Relaxed structures from a DFT study of these cases:
- an O vacancy near the interface of amorphous SiO2 on amorphous InGaZnO4
- an O vacancy with added 2 H near the interface of amorphous SiO2 on amorphous InGaZnO4

They can include metastable forms and reference structures, such as a clean host or a free molecule. Learned potentials proposed many of the starting structures, and made any amorphous part.

A periodic cell (Ga20H2In20O149Si35Zn20, charge +4), relaxed in r2SCAN:
246
Lattice="11 0 0 0 11 0 0 0 26.3236" pbc="T T T"
Si 9.342 10.127 0.102
O 7.649 9.99 0.22
O 4.707 10.275 0.202
O 6.749 1.906 0.447
O 9.809 0.573 0.523
Zn 8.872 2.167 0.537
Zn 0.492 5.805 0.491
O 1.593 7.479 0.515
O 4.679 3.758 0.593
Ga 6.288 0.169 0.733
O 2.162 2.517 0.74
O 2.031 10.396 0.829
In 5.435 5.809 0.876
O 9.593 6.038 0.97
O 6.654 7.492 1.149
O 10.051 9.062 1.144
In 8.659 7.606 1.815
Ga 0.93 8.801 1.806
Zn 3.048 3.889 1.93
O 9.124 3.273 2.122
In 1.853 1.03 2.172
O 1.117 4.781 2.163
O 6.043 10.86 2.521
Zn 4.587 9.471 2.575
O 4.323 5.468 2.668
Ga 10.739 3.677 2.825
O 2.738 8.519 2.807
O 0.005 7.59 3.095
O 6.027 2.893 3.225
O 0.712 10.304 3.192
O 3.471 0.012 3.341
Zn 7.878 2.53 3.312
O 0.542 2.124 3.411
O 3.209 2.643 3.494
O 8.174 8.591 3.605
Zn 0.848 5.999 3.742
Zn 3.708 7.06 3.667
Ga 5.549 4.568 3.766
Zn 7.441 10.349 3.802
O 7.018 5.671 3.911
In 5.024 1.257 4.011
Ga 2.258 9.848 4.113
O 8.547 0.927 4.18
O 5.131 8.322 4.257
O 10.398 4.638 4.464
In 10.631 0.673 4.625
Zn 6.848 7.484 4.695
In 9.956 8.27 4.758
O 2.396 6.269 4.928
Ga 2.517 2.252 5.148
In 8.441 5.017 5.331
O 6.232 10.965 5.303
O 1.687 0.641 5.487
O 4.763 4.631 5.463
O 7.334 3.249 5.631
O 2.579 9.11 5.733
O 10.102 10.016 5.791
O 8.569 7.04 5.861
Zn 5.089 9.409 5.94
O 4.205 1.906 5.977
Zn 10.842 3.748 6.227
Ga 3.109 5.048 6.155
O 0.18 7.199 6.184
In 7.929 1.253 6.272
O 10.107 1.952 6.274
O 1.87 3.615 6.348
Ga 1.93 7.573 6.465
Ga 5.719 3.506 6.641
O 6.115 8.037 7.043
O 9.472 4.868 7.312
In 2.01 10.583 7.279
O 3.112 6.436 7.442
Ga 9.909 6.741 7.466
O 6.149 1.88 7.58
O 4.216 10.158 7.596
Ga 4.551 0.984 7.689
Zn 9.883 9.989 7.697
O 6.423 4.904 7.789
O 3.943 3.923 7.859
O 7.873 10.696 7.861
Zn 5.303 6.571 8.025
Ga 7.422 8.847 8.038
Zn 10.405 1.78 8.264
O 9.166 8.245 8.322
O 1.639 8.717 8.257
O 0.288 0.069 8.448
O 2.811 1.341 8.438
O 8.541 2.276 8.401
Ga 2.356 3.114 8.469
H 4.396 4.335 8.604
Ga 7.844 4.01 8.66
O 0.306 6.271 8.838
O 0.586 3.305 8.891
Ga 7.064 1.189 9.185
In 2.153 7.069 9.406
Ga 10.672 4.754 9.627
O 5.15 0.613 9.659
O 4.247 7.277 9.722
In 4.757 9.503 9.729
O 6.77 8.82 9.786
O 8.851 4.944 9.932
Zn 0.949 9.724 9.925
O 6.723 3.077 9.963
O 3.293 3.336 10.357
O 2.85 10.166 10.647
In 3.294 1.203 10.746
O 7.769 0.478 10.761
Zn 5.202 3.848 10.946
O 10.392 10.183 10.932
O 6.144 5.673 10.999
In 8.388 9.46 11.025
O 0.401 4.957 11.343
O 1.608 7.939 11.308
O 9.79 2.43 11.377
Ga 7.943 5.664 11.419
Ga 4.865 6.866 11.491
Zn 1.813 3.66 11.61
In 7.758 2.357 11.694
O 8.915 7.215 11.745
Ga 10.617 0.845 11.758
O 1.343 1.644 11.797
O 4.828 8.658 11.992
O 5.718 2.488 12.344
In 0.116 6.903 12.326
Zn 10.156 3.895 12.644
O 3.92 5.766 12.597
O 7.967 4.283 12.686
In 2.787 9.321 12.658
O 3.611 0.974 12.918
O 7.702 9.419 13.027
O 9.913 0.12 13.396
O 5.993 0.096 13.517
Si 5.08 1.437 13.465
O 2.4 3.872 13.451
Ga 5.816 9.184 13.546
O 10.184 5.567 13.695
Zn 8.601 7.828 13.672
O 10.518 8.447 13.662
O 1.358 10.403 13.742
Si 2.99 5.331 13.853
O 1.797 6.536 13.852
In 1.844 1.788 13.997
Zn 7.93 0.098 14.052
O 10.834 2.693 14.086
Si 10.834 9.964 14.124
O 8.194 2.044 14.245
O 6.485 7.548 14.227
O 4.063 9.223 14.444
In 6.711 3.596 14.474
H 1.332 6.552 14.709
O 5.143 2.307 14.793
Si 9.57 2.521 15.065
Si 9.729 5.483 15.236
O 3.565 5.422 15.347
O 8.573 6.652 15.387
O 6.339 5.206 15.524
Si 6.891 6.682 15.546
O 9.067 4.02 15.55
O 10.384 10.039 15.687
O 2.103 2.001 15.956
Si 4.048 9.666 16.048
O 0.021 5.734 16.14
O 5.446 10.482 16.197
O 9.857 1.544 16.293
O 2.754 10.53 16.41
O 7.939 10.808 16.357
Si 9.551 10.996 16.692
Si 3.637 5.007 16.936
O 6.547 7.436 16.91
O 4.45 3.642 17.049
O 4.131 8.422 17.048
Si 2.46 0.977 17.134
Si 6.529 0.124 17.208
O 6.311 1.72 17.363
O 2.109 4.894 17.478
Si 0.615 5.483 17.645
Si 5.197 7.478 17.829
O 4.455 6.055 17.86
O 3.787 1.344 18.006
Si 4.969 2.448 17.981
O 1.239 0.857 18.173
O 9.899 10.712 18.216
O 0.633 6.965 18.279
O 10.626 4.496 18.453
O 6.522 10.447 18.663
Si 10.921 0.675 19.073
O 10.081 2.042 19.268
O 5.728 8.033 19.255
O 5.377 3.025 19.433
O 2.648 8.056 19.606
Si 1.195 7.353 19.739
Si 10.364 3.549 19.757
Si 5.891 9.551 19.867
O 4.368 9.94 20.265
O 3.146 3.986 20.387
O 0.302 0.016 20.474
O 0.208 8.382 20.495
O 1.352 5.983 20.566
O 0.688 3.471 20.662
Si 4.721 3.827 20.672
O 9.141 4.112 20.677
O 5.283 5.341 20.851
Si 3.372 8.809 20.856
Si 1.806 4.53 21.084
O 6.735 9.721 21.222
Si 0.651 9.704 21.341
O 4.108 7.66 21.744
O 2.227 9.573 21.698
O 4.958 3.01 22.043
Si 5.053 6.387 22.067
Si 8.846 3.959 22.265
O 6.52 6.94 22.42
O 7.547 3.046 22.524
O 1.973 4.658 22.68
O 10.877 9.797 22.733
Si 6.776 10.357 22.739
O 6.096 0.823 22.811
O 8.936 8.036 22.861
Si 6.125 2.417 22.984
O 10.189 3.398 22.971
O 8.587 5.398 23.038
O 8.36 10.603 23.03
Si 7.894 6.873 23.22
O 4.41 5.554 23.334
Si 9.46 9.487 23.392
O 6.111 9.399 23.846
Si 2.962 5.033 23.886
O 5.798 2.836 24.529
Si 10.597 3.417 24.539
O 2.383 6.317 24.72
O 0.76 2.33 24.821
O 3.004 3.683 24.809
O 7.609 6.92 24.835
O 9.692 9.494 24.987
O 10.93 4.907 25.143
O 2.847 9.08 25.085
O 3.004 0.903 25.188
O 9.15 3.159 25.279
Si 2.263 2.362 25.431
In 8.741 5.254 25.6
In 6.23 8.444 25.607
Si 2.782 7.556 25.684
Si 3.133 10.45 25.93
Si 5.974 3.207 26.086
O 4.34 7.281 26.161
O 6.909 4.544 26.306

A periodic cell (Ga20H2In20O149Si35Zn20, charge +4), relaxed in r2SCAN:
246
Lattice="11 0 0 0 11 0 0 0 26.3236" pbc="T T T"
O 6.909 4.535 0.01
Si 9.344 10.093 0.107
O 7.649 9.982 0.211
O 4.718 10.27 0.151
O 6.747 1.891 0.443
O 9.828 0.538 0.516
Zn 8.886 2.121 0.456
Zn 0.491 5.789 0.488
O 1.581 7.469 0.527
O 4.67 3.746 0.586
Ga 6.277 0.151 0.733
O 2.138 2.51 0.711
O 2.054 10.389 0.828
In 5.43 5.797 0.908
O 9.596 6.012 0.986
O 6.662 7.471 1.146
O 10.033 9.027 1.156
In 8.655 7.568 1.847
Ga 0.912 8.772 1.835
Zn 3.043 3.863 1.92
O 9.126 3.235 2.037
In 1.853 1.022 2.156
O 1.103 4.755 2.151
O 6.011 10.831 2.515
Zn 4.553 9.441 2.62
O 4.312 5.429 2.681
Ga 10.709 3.657 2.795
O 2.682 8.489 2.845
O 10.966 7.563 3.121
Zn 7.843 2.486 3.168
O 6.008 2.868 3.235
O 0.676 10.29 3.164
O 0.52 2.11 3.406
O 3.179 2.563 3.432
O 3.452 10.969 3.35
O 8.131 8.555 3.628
Zn 0.821 5.957 3.729
Zn 3.671 7.013 3.665
Ga 5.536 4.535 3.808
Zn 7.402 10.319 3.805
O 6.997 5.659 3.9
In 4.986 1.24 4.027
O 8.484 0.929 4.128
Ga 2.204 9.864 4.136
O 5.088 8.287 4.262
O 10.307 4.643 4.404
In 10.559 0.644 4.576
Zn 6.801 7.451 4.719
In 9.908 8.237 4.782
O 2.375 6.186 4.925
Ga 2.417 2.208 5.081
O 6.2 10.938 5.307
In 8.375 4.983 5.351
O 1.608 0.567 5.45
O 4.745 4.619 5.477
O 7.239 3.27 5.721
O 2.54 9.087 5.741
O 9.993 10.013 5.771
O 4.071 1.794 5.94
O 8.54 7.004 5.907
Zn 5.042 9.376 5.944
O 1.758 3.598 6.147
Zn 10.813 3.737 6.129
In 7.86 1.277 6.231
O 10.047 1.951 6.206
Ga 3.085 4.93 6.247
O 0.148 7.219 6.219
Ga 1.931 7.481 6.31
Ga 5.622 3.584 6.803
O 6.04 7.979 7.041
O 9.479 4.832 7.327
In 1.955 10.569 7.276
O 3.047 6.47 7.421
Ga 9.873 6.734 7.489
Ga 4.48 0.966 7.631
O 6.063 1.868 7.586
O 4.177 10.135 7.6
Zn 9.812 10.015 7.681
O 3.884 4.016 7.822
O 6.498 4.957 7.799
O 7.79 10.668 7.842
Zn 5.215 6.46 8.03
Ga 7.359 8.8 8.003
Zn 10.437 1.825 8.17
O 8.539 2.229 8.349
O 9.116 8.254 8.339
O 0.226 0.088 8.437
O 1.616 8.788 8.355
O 2.809 1.318 8.514
Ga 2.505 3.141 8.612
Ga 7.91 3.991 8.57
O 0.674 3.291 8.892
O 0.232 6.298 8.89
Ga 7.04 1.137 9.126
In 2.129 7.058 9.326
Ga 10.706 4.705 9.596
O 5.155 0.55 9.706
O 4.221 7.249 9.726
In 4.706 9.463 9.688
O 6.723 8.769 9.768
O 6.747 3.051 9.892
O 8.879 4.862 9.929
Zn 0.936 9.732 9.919
O 3.28 3.273 10.488
O 7.815 0.47 10.704
Zn 5.192 3.793 10.745
In 3.338 1.116 10.779
O 2.838 10.096 10.757
In 8.359 9.439 10.922
O 6.131 5.604 11.008
O 10.391 10.112 10.962
O 0.401 4.89 11.344
O 1.605 7.804 11.294
O 9.805 2.393 11.385
Ga 7.936 5.617 11.351
Ga 4.89 6.837 11.45
In 7.76 2.361 11.599
Ga 10.588 0.794 11.711
Zn 1.756 3.559 11.681
O 8.881 7.171 11.723
O 1.336 1.567 11.869
O 4.851 8.602 12.018
In 0.025 6.876 12.221
O 5.768 2.528 12.323
Zn 10.123 3.878 12.629
O 8.047 4.276 12.66
O 3.938 5.859 12.691
In 2.773 9.037 12.675
O 7.711 9.465 12.941
O 3.64 1.101 12.958
O 9.999 0.123 13.422
O 6.01 0.142 13.515
Si 5.13 1.512 13.472
Ga 5.833 9.235 13.522
O 2.167 4.268 13.619
Zn 8.542 7.844 13.625
O 10.463 8.389 13.638
O 10.329 5.545 13.709
O 1.379 10.217 13.788
O 1.958 6.988 13.918
Zn 7.965 0.14 13.953
In 1.782 1.353 14.006
Si 3.02 5.674 13.976
O 10.966 2.739 14.113
Si 10.808 9.88 14.129
O 8.299 2.05 14.234
H 1.44 4.034 14.232
O 6.577 7.671 14.315
In 6.824 3.631 14.426
O 4.105 9.25 14.451
O 5.252 2.373 14.8
H 1.495 7.138 14.758
Si 9.665 2.522 15.059
Si 9.807 5.495 15.232
O 6.342 5.256 15.419
O 8.63 6.631 15.377
O 9.146 4.021 15.537
O 3.547 5.623 15.47
Si 6.955 6.7 15.571
O 10.364 9.973 15.688
O 2.162 1.978 15.859
Si 4.112 9.689 16.052
O 0.091 5.737 16.15
O 5.479 10.545 16.209
O 9.965 1.511 16.257
O 2.798 10.536 16.419
O 7.97 10.853 16.396
Si 9.583 10.986 16.692
O 4.477 3.718 17.035
Si 3.657 5.082 17.028
O 6.623 7.368 16.98
O 4.228 8.436 17.04
Si 2.505 1.006 17.105
Si 6.56 0.184 17.227
O 6.349 1.783 17.367
O 2.131 4.905 17.55
Si 0.635 5.512 17.677
Si 5.264 7.501 17.874
O 3.82 1.411 17.964
Si 5.004 2.515 17.963
O 4.475 6.103 17.97
O 1.276 0.922 18.134
O 9.97 10.716 18.209
O 0.654 7.005 18.279
O 10.624 4.53 18.455
O 6.525 10.516 18.687
Si 10.973 0.705 19.056
O 10.114 2.061 19.243
O 5.783 8.089 19.283
O 5.388 3.078 19.423
O 2.663 8.102 19.611
Si 1.212 7.394 19.746
Si 10.371 3.567 19.752
Si 5.914 9.608 19.894
O 4.384 9.971 20.29
O 3.159 4.019 20.389
O 0.379 0.053 20.452
O 0.221 8.42 20.496
O 0.7 3.502 20.648
O 1.366 6.014 20.555
Si 4.733 3.855 20.68
O 9.134 4.112 20.655
O 5.303 5.363 20.867
Si 3.387 8.838 20.875
Si 1.815 4.561 21.083
O 6.763 9.77 21.242
Si 0.669 9.741 21.345
O 4.115 7.675 21.747
O 2.239 9.589 21.723
O 4.965 3.016 22.036
Si 5.062 6.407 22.084
Si 8.842 3.972 22.248
O 6.523 6.968 22.436
O 7.548 3.055 22.509
O 1.973 4.689 22.677
O 10.864 9.85 22.715
O 6.095 0.836 22.84
Si 6.782 10.375 22.774
O 10.195 3.417 22.938
O 8.944 8.055 22.853
Si 6.13 2.432 22.989
O 8.589 5.415 23.002
O 8.361 10.623 23.085
Si 7.907 6.886 23.22
O 4.411 5.566 23.34
Si 9.468 9.499 23.402
Si 2.965 5.034 23.891
O 6.11 9.396 23.853
O 5.811 2.862 24.528
Si 10.592 3.425 24.509
O 2.385 6.302 24.744
O 0.751 2.333 24.785
O 3.005 3.666 24.784
O 7.628 6.917 24.835
O 9.719 9.466 24.992
O 10.916 4.907 25.134
O 2.84 9.063 25.083
O 2.989 0.891 25.162
O 9.135 3.157 25.228
Si 2.252 2.351 25.408
In 8.733 5.245 25.618
In 6.225 8.434 25.617
Si 2.777 7.548 25.704
Si 3.135 10.442 25.916
Si 5.973 3.203 26.094
O 4.333 7.274 26.188

A periodic cell (Ga20H2In20O149Si35Zn20, charge +4), relaxed in r2SCAN:
246
Lattice="11 0 0 0 11 0 0 0 26.3236" pbc="T T T"
Si 9.36 10.075 0.11
O 7.695 10.043 0.243
O 4.635 10.226 0.254
O 6.721 1.845 0.385
Zn 8.766 2.077 0.402
Zn 0.514 5.703 0.464
O 1.632 7.366 0.543
O 9.93 0.538 0.575
O 4.625 3.659 0.608
Ga 6.222 0.117 0.731
O 1.952 2.395 0.689
O 1.893 10.277 0.765
In 5.43 5.752 0.955
O 9.613 5.939 0.959
O 6.704 7.431 1.113
O 10.068 9.003 1.113
In 0.819 0.849 1.619
In 8.704 7.524 1.795
Ga 0.957 8.655 1.842
O 9.104 3.202 1.943
Zn 2.927 3.658 1.92
O 1.071 4.724 2.169
O 6.027 10.862 2.52
O 4.225 5.502 2.638
Zn 4.495 9.549 2.646
Ga 10.64 3.684 2.778
O 2.645 8.581 2.846
Zn 7.836 2.51 3.125
O 10.918 7.502 3.066
O 6.028 2.884 3.225
O 0.536 10.288 3.161
O 0.421 2.077 3.28
O 3.483 0.074 3.405
O 8.124 8.575 3.525
O 3.405 2.938 3.662
Zn 3.618 7.076 3.66
Ga 5.293 4.476 3.786
O 6.857 5.582 3.805
Zn 0.794 5.929 3.777
Zn 7.421 10.342 3.769
In 4.995 1.29 4.028
O 8.501 0.966 4.096
Ga 2.153 10.06 4.069
O 5.067 8.33 4.262
O 10.213 4.576 4.409
Zn 6.762 7.418 4.492
In 10.555 0.734 4.686
In 9.873 8.274 4.713
O 2.327 6.284 4.931
Ga 2.509 2.315 5.12
In 8.235 4.97 5.265
O 6.215 10.958 5.31
O 1.597 0.735 5.465
O 4.704 4.763 5.516
O 2.417 9.218 5.672
O 9.944 10.035 5.747
O 7.157 3.226 5.775
O 8.461 7.002 5.778
O 4.187 1.927 6.041
Zn 5.031 9.376 5.957
O 1.688 3.67 6.125
O 0.097 7.214 6.102
In 7.77 1.241 6.169
Zn 10.742 3.703 6.175
Ga 3.006 5.028 6.247
Ga 1.86 7.627 6.343
O 9.868 1.946 6.384
Ga 5.493 3.562 6.761
O 9.35 4.839 7.234
O 5.95 8.053 7.192
In 1.94 10.642 7.279
O 3.036 6.581 7.396
Ga 9.855 6.712 7.38
O 4.136 10.168 7.575
Ga 4.488 0.986 7.737
O 6.433 4.978 7.713
Zn 9.92 9.932 7.662
O 6.062 1.952 7.807
O 3.785 4.089 7.82
O 7.802 10.68 7.819
Zn 5.11 6.438 7.978
Ga 7.377 8.789 8.017
O 9.118 8.219 8.238
O 1.497 8.779 8.206
O 0.196 0.122 8.427
Zn 10.271 1.821 8.377
O 2.782 1.34 8.507
Ga 7.93 4.194 8.453
Ga 2.45 3.162 8.637
O 0.253 6.215 8.688
O 8.397 2.401 8.844
O 0.6 3.297 8.883
Ga 7.047 0.863 9.109
In 2.062 7.097 9.293
H 5.87 3.221 9.395
Ga 10.712 4.754 9.62
O 5.151 0.497 9.694
In 4.668 9.424 9.71
O 4.17 7.219 9.773
O 6.813 8.851 9.822
O 8.876 4.963 9.893
Zn 0.915 9.699 9.97
O 6.303 3.714 10.111
H 6.757 7.436 10.358
O 3.192 3.212 10.47
O 2.837 10.073 10.714
O 7.731 0.506 10.774
In 3.228 1.084 10.816
O 6.572 6.545 10.835
O 10.363 10.286 10.918
O 1.416 7.992 11.101
In 8.444 9.503 11.095
In 7.751 2.558 11.285
O 0.386 4.963 11.33
O 9.79 2.446 11.442
Zn 4.813 3.814 11.43
Ga 8.169 5.797 11.415
Ga 4.876 6.863 11.503
Zn 1.668 3.581 11.654
O 9.137 7.313 11.761
Ga 10.601 0.862 11.86
O 1.324 1.608 11.887
O 4.787 8.615 12.05
O 5.877 2.432 12.346
In 0.286 6.867 12.427
O 7.94 4.359 12.549
O 4.417 5.425 12.546
Zn 10.13 3.883 12.699
In 2.725 8.985 12.772
O 3.67 1.12 12.932
O 7.736 9.421 13.06
O 2.319 6.781 13.307
O 2.431 3.996 13.397
O 9.972 0.082 13.467
Si 5.169 1.436 13.478
O 6.012 0.062 13.554
Ga 5.822 9.167 13.583
Si 3.138 5.424 13.731
O 10.267 5.544 13.707
Zn 8.712 7.881 13.696
O 10.629 8.426 13.74
O 1.445 10.35 13.761
Zn 7.964 0.158 14.007
In 1.922 1.816 14.034
O 10.897 2.69 14.121
O 6.505 7.519 14.186
Si 10.928 9.946 14.197
O 8.276 2.062 14.302
In 6.819 3.599 14.422
O 4.112 9.216 14.51
O 5.238 2.338 14.782
Si 9.641 2.529 15.119
O 3.63 5.507 15.261
Si 9.794 5.51 15.251
O 8.617 6.669 15.342
O 6.418 5.191 15.5
Si 6.932 6.68 15.51
O 9.136 4.043 15.56
O 10.463 10.045 15.751
O 2.145 2.049 15.984
Si 4.1 9.699 16.092
O 0.041 5.793 16.172
O 5.495 10.522 16.238
O 9.933 1.553 16.347
O 2.807 10.577 16.434
O 7.997 10.827 16.419
Si 9.608 0.003 16.735
Si 3.695 5.054 16.848
O 6.585 7.457 16.863
O 4.492 3.675 16.975
O 4.18 8.485 17.13
Si 6.582 0.154 17.248
Si 2.509 1.019 17.157
O 6.362 1.753 17.39
O 2.176 4.934 17.411
Si 0.684 5.506 17.628
O 4.519 6.073 17.804
Si 5.26 7.496 17.82
Si 5.013 2.511 17.947
O 3.832 1.408 18.021
O 1.294 0.894 18.201
O 0.689 6.959 18.322
O 9.965 10.708 18.259
O 10.716 4.487 18.433
O 6.556 10.475 18.709
Si 10.975 0.695 19.093
O 10.109 2.047 19.271
O 5.811 8.021 19.254
O 5.399 3.127 19.392
Si 10.407 3.557 19.729
O 2.692 8.004 19.672
Si 1.214 7.353 19.785
Si 5.931 9.537 19.881
O 4.405 9.903 20.284
O 3.17 4.103 20.371
O 0.374 0.065 20.506
O 0.241 8.431 20.491
Si 4.738 3.879 20.65
O 9.161 4.129 20.619
O 0.723 3.467 20.65
O 1.296 6.011 20.671
O 5.352 5.364 20.899
Si 3.409 8.789 20.899
Si 1.808 4.548 21.097
Si 0.7 9.735 21.349
O 6.751 9.682 21.261
O 2.268 9.576 21.728
O 4.134 7.655 21.819
O 4.936 2.998 21.994
Si 5.075 6.378 22.128
Si 8.838 3.963 22.197
O 7.519 3.081 22.474
O 6.518 6.955 22.538
O 1.979 4.586 22.698
O 10.908 9.821 22.735
O 6.109 0.826 22.78
Si 6.795 10.363 22.753
Si 6.109 2.422 22.939
O 10.171 3.366 22.895
O 8.959 8.055 22.87
O 8.622 5.4 22.983
O 8.382 10.626 23.023
Si 7.949 6.864 23.233
O 4.412 5.501 23.36
Si 9.486 9.513 23.372
Si 2.967 4.959 23.898
O 6.153 9.454 23.924
O 5.768 2.824 24.491
Si 10.571 3.345 24.457
O 0.719 2.231 24.718
O 2.379 6.226 24.748
O 2.978 3.596 24.816
O 7.713 6.89 24.858
O 9.729 9.559 24.971
O 10.904 4.803 25.129
O 2.855 8.99 25.095
O 2.949 0.819 25.186
O 9.111 3.062 25.174
Si 2.203 2.28 25.387
In 8.722 5.156 25.612
In 6.247 8.35 25.592
Si 2.808 7.467 25.698
Si 3.08 10.372 25.943
Si 5.909 3.163 26.061
O 4.377 7.198 26.138
O 6.857 4.492 26.296

A periodic cell (Ga20H2In20O149Si35Zn20, charge +3, net moment 1 μB), relaxed in r2SCAN:
246
Lattice="11 0 0 0 11 0 0 0 26.3236" pbc="T T T"
Si 9.337 10.068 0.12
O 7.67 10.047 0.222
O 4.626 10.235 0.216
O 6.7 1.85 0.365
Zn 8.746 2.082 0.433
Zn 0.49 5.709 0.488
O 1.603 7.375 0.535
O 9.906 0.534 0.577
O 4.594 3.665 0.588
Ga 6.2 0.125 0.719
O 1.935 2.396 0.688
O 1.882 10.284 0.755
In 5.399 5.761 0.947
O 9.591 5.948 0.982
O 6.689 7.428 1.107
O 10.027 8.996 1.131
In 0.806 0.844 1.621
Zn 2.912 3.661 1.932
In 8.671 7.511 1.855
Ga 0.933 8.649 1.861
O 9.072 3.218 1.962
O 1.057 4.724 2.171
O 6.02 10.868 2.504
O 4.224 5.497 2.639
Zn 4.506 9.532 2.672
Ga 10.624 3.684 2.785
O 2.623 8.57 2.842
O 10.895 7.49 3.071
Zn 7.823 2.523 3.18
O 6.007 2.914 3.167
O 0.528 10.276 3.155
O 0.389 2.069 3.268
O 3.483 0.056 3.392
O 3.363 2.894 3.645
O 8.104 8.569 3.575
Zn 3.605 7.072 3.665
Ga 5.35 4.52 3.778
O 6.883 5.637 3.837
Zn 0.776 5.923 3.806
Zn 7.403 10.339 3.767
In 4.974 1.317 3.997
O 8.498 0.955 4.092
Ga 2.148 10.058 4.067
O 5.056 8.325 4.245
O 10.218 4.576 4.418
In 10.547 0.736 4.696
Zn 6.754 7.445 4.654
In 9.882 8.279 4.732
O 2.323 6.28 4.929
Ga 2.501 2.307 5.13
In 8.246 4.973 5.293
O 6.19 10.973 5.28
O 1.59 0.722 5.456
O 4.704 4.754 5.489
O 7.146 3.212 5.696
O 2.437 9.216 5.668
O 8.497 7.001 5.817
O 9.957 10.037 5.759
Zn 4.994 9.402 5.923
O 4.186 1.923 6.025
O 1.689 3.669 6.126
O 0.114 7.214 6.111
In 7.753 1.234 6.162
Zn 10.746 3.701 6.197
Ga 3.013 5.024 6.235
O 9.856 1.947 6.387
Ga 1.874 7.634 6.369
Ga 5.499 3.556 6.734
O 6.013 8.014 7.031
O 9.357 4.827 7.244
In 1.948 10.636 7.284
O 3.068 6.572 7.38
Ga 9.867 6.717 7.394
O 4.155 10.169 7.565
Ga 4.496 0.992 7.725
O 6.461 4.979 7.66
Zn 9.91 9.942 7.677
O 6.086 1.945 7.767
O 3.808 4.072 7.799
O 7.802 10.674 7.795
Zn 5.126 6.452 7.934
Ga 7.372 8.775 7.962
O 1.542 8.752 8.209
O 9.118 8.226 8.257
O 0.208 0.115 8.427
Zn 10.277 1.816 8.376
O 2.791 1.345 8.496
Ga 7.928 4.197 8.463
Ga 2.461 3.171 8.633
O 0.243 6.221 8.7
O 8.397 2.4 8.861
O 0.604 3.292 8.876
Ga 7.048 0.845 9.098
In 2.09 7.048 9.309
H 5.855 3.237 9.383
Ga 10.721 4.748 9.622
O 5.162 0.516 9.676
O 4.21 7.213 9.747
In 4.665 9.431 9.702
O 6.798 8.83 9.76
O 8.881 4.948 9.903
Zn 0.948 9.671 9.966
O 6.306 3.741 10.079
H 6.759 7.416 10.342
O 3.207 3.222 10.465
O 2.852 10.084 10.724
O 7.751 0.486 10.76
In 3.246 1.094 10.815
O 6.591 6.547 10.859
O 10.39 10.263 10.907
In 8.468 9.459 11.008
O 1.443 7.989 11.117
In 7.764 2.559 11.233
O 0.377 4.949 11.343
Zn 4.828 3.832 11.422
Ga 8.188 5.793 11.421
O 9.795 2.429 11.452
Ga 4.874 6.856 11.485
Zn 1.693 3.596 11.651
Ga 10.625 0.846 11.828
O 9.161 7.304 11.76
O 1.336 1.615 11.889
O 4.796 8.603 12.061
O 5.883 2.414 12.297
In 0.295 6.865 12.431
O 7.941 4.346 12.542
O 4.437 5.429 12.569
Zn 10.15 3.866 12.701
In 2.733 8.983 12.769
O 3.681 1.124 12.942
O 7.734 9.431 12.971
O 2.318 6.771 13.329
O 2.443 3.992 13.407
O 9.997 0.088 13.452
Si 5.184 1.456 13.464
O 6.025 0.079 13.566
Ga 5.839 9.184 13.566
Si 3.148 5.42 13.741
O 10.263 5.536 13.708
Zn 8.703 7.907 13.682
Zn 7.995 0.193 13.828
O 10.623 8.427 13.75
O 1.456 10.348 13.784
In 1.924 1.807 14.029
O 10.908 2.692 14.146
O 6.585 7.592 14.246
Si 10.934 9.947 14.2
O 8.284 2.058 14.306
In 6.85 3.63 14.392
O 4.131 9.224 14.515
O 5.264 2.384 14.75
Si 9.642 2.521 15.129
O 3.631 5.507 15.277
Si 9.81 5.5 15.254
O 8.658 6.673 15.381
O 6.434 5.221 15.479
Si 6.98 6.698 15.544
O 9.134 4.039 15.568
O 10.459 10.052 15.749
O 2.173 2.034 15.981
Si 4.118 9.698 16.095
O 0.075 5.751 16.163
O 5.496 10.539 16.257
O 9.927 1.552 16.365
O 2.817 10.557 16.467
O 8.003 10.805 16.488
Si 9.607 10.998 16.747
Si 3.708 5.053 16.858
O 6.625 7.435 16.919
O 4.51 3.676 16.977
O 4.211 8.473 17.123
Si 2.529 1.013 17.161
Si 6.589 0.157 17.268
O 6.379 1.759 17.403
O 2.195 4.928 17.441
Si 0.697 5.491 17.63
O 4.53 6.069 17.822
Si 5.277 7.489 17.836
Si 5.028 2.513 17.948
O 3.85 1.409 18.027
O 1.319 0.916 18.216
O 0.682 6.953 18.312
O 10.007 10.694 18.262
O 10.725 4.479 18.439
O 6.525 10.491 18.737
Si 10.997 0.693 19.095
O 10.117 2.036 19.279
O 5.798 8.024 19.279
O 5.402 3.133 19.396
Si 10.408 3.548 19.733
O 2.677 8.009 19.67
Si 1.2 7.354 19.775
Si 5.914 9.542 19.9
O 4.388 9.9 20.315
O 3.164 4.108 20.368
O 0.394 0.065 20.512
O 0.225 8.429 20.484
O 9.155 4.116 20.615
O 0.718 3.464 20.663
Si 4.731 3.877 20.651
O 1.283 6.01 20.659
O 5.349 5.357 20.911
Si 3.392 8.777 20.91
Si 1.802 4.553 21.094
O 6.745 9.688 21.273
Si 0.687 9.728 21.353
O 2.248 9.55 21.748
O 4.109 7.635 21.823
O 4.918 2.988 21.99
Si 5.064 6.372 22.138
Si 8.822 3.966 22.193
O 7.501 3.084 22.465
O 6.502 6.963 22.541
O 1.972 4.603 22.693
O 10.884 9.822 22.731
O 6.096 0.828 22.793
Si 6.782 10.364 22.767
Si 6.093 2.426 22.941
O 10.147 3.37 22.907
O 8.941 8.06 22.875
O 8.605 5.41 22.954
O 8.367 10.629 23.047
Si 7.934 6.864 23.234
O 4.405 5.494 23.37
Si 9.471 9.513 23.387
Si 2.952 4.965 23.903
O 6.133 9.446 23.922
O 5.75 2.842 24.483
Si 10.543 3.354 24.472
O 0.693 2.241 24.722
O 2.363 6.236 24.741
O 2.952 3.599 24.81
O 7.698 6.883 24.856
O 9.727 9.551 24.982
O 10.877 4.814 25.139
O 2.83 8.997 25.084
O 2.925 0.826 25.17
O 9.088 3.068 25.194
Si 2.18 2.284 25.389
In 8.701 5.164 25.646
In 6.236 8.361 25.604
Si 2.782 7.478 25.696
Si 3.064 10.379 25.933
Si 5.886 3.17 26.058
O 4.352 7.211 26.135
O 6.83 4.499 26.297
